Relaxed point defects in Ti5Ru4 (P-3m1)

Each is one defect in a periodic cell, named by the atoms that it adds and removes. Nearby atoms may have rearranged, and its site needn't be the most stable one. Unless it was free, the lattice is the bulk crystal's, which may come from another functional.

One interstitial O atom (ORu32Ti40), relaxed in r2SCAN with the lattice free:
73
Lattice="8.6211 0 0 0 0.0219 -16.431 12.9316 7.5475 -16.4409" pbc="T T T"
Ru 12.915 7.532 -30.186
Ru 17.262 7.532 -30.186
Ti 15.088 6.278 -29.362
Ti 19.399 6.36 -29.368
Ru 12.914 7.534 -27.33
Ru 17.263 7.534 -27.33
Ti 15.088 6.233 -26.387
Ti 10.778 6.301 -26.425
Ru 8.611 5.035 -25.529
Ru 12.945 5.035 -25.529
Ti 12.929 7.543 -24.643
Ti 17.248 7.543 -24.643
Ru 10.778 6.296 -23.758
Ru 15.088 6.29 -23.745
Ti 8.625 5.039 -22.875
Ti 12.931 5.039 -22.875
Ru 6.467 3.791 -21.942
Ru 10.778 3.791 -21.944
Ru 12.933 7.554 -21.947
Ru 17.244 7.554 -21.947
Ti 8.622 2.539 -21.129
Ti 12.934 2.539 -21.129
Ti 10.778 6.299 -21.136
Ti 15.088 6.302 -21.134
Ti 12.934 5.047 -19.974
Ti 17.243 5.047 -19.974
Ru 10.778 3.795 -19.164
Ru 15.088 3.795 -19.164
Ti 8.624 2.542 -18.233
Ti 12.932 2.542 -18.233
Ti 15.088 6.307 -18.233
Ti 19.399 6.308 -18.234
Ru 6.467 1.298 -17.353
Ru 10.778 1.284 -17.355
Ru 12.936 5.053 -17.355
Ru 17.241 5.053 -17.355
Ti 4.321 0.037 -16.458
Ti 8.614 0.037 -16.458
Ti 10.778 3.804 -16.465
Ti 15.088 3.791 -16.464
Ru 8.619 2.545 -15.577
Ru 12.936 2.545 -15.577
Ru 15.088 6.296 -15.581
Ru 19.399 6.358 -15.602
Ti 2.157 1.227 -14.69
Ti 6.467 1.306 -14.667
Ti 12.958 5.059 -14.69
Ti 17.219 5.059 -14.69
Ru 10.778 4.035 -13.89
Ru 6.467 3.771 -13.74
O 10.778 2.238 -13.054
Ti 8.697 2.515 -12.915
Ti 12.858 2.515 -12.915
Ti 6.467 1.275 -11.759
Ti 8.631 5.018 -11.744
Ti 12.925 5.018 -11.744
Ti 2.157 1.08 -11.562
Ru 6.467 3.75 -10.935
Ru 10.778 3.824 -10.844
Ti 4.322 2.51 -9.98
Ti 8.613 2.51 -9.98
Ru 2.157 1.239 -9.057
Ru 6.467 1.256 -9.105
Ti 6.467 3.749 -8.203
Ti 10.778 3.774 -8.232
Ru 4.315 2.511 -7.32
Ru 8.62 2.511 -7.32
Ti 2.157 1.262 -6.434
Ti 6.467 1.256 -6.438
Ti 6.467 1.259 -3.536
Ti 10.778 1.262 -3.537
Ru 4.313 0.011 -2.726
Ru 8.622 0.011 -2.726
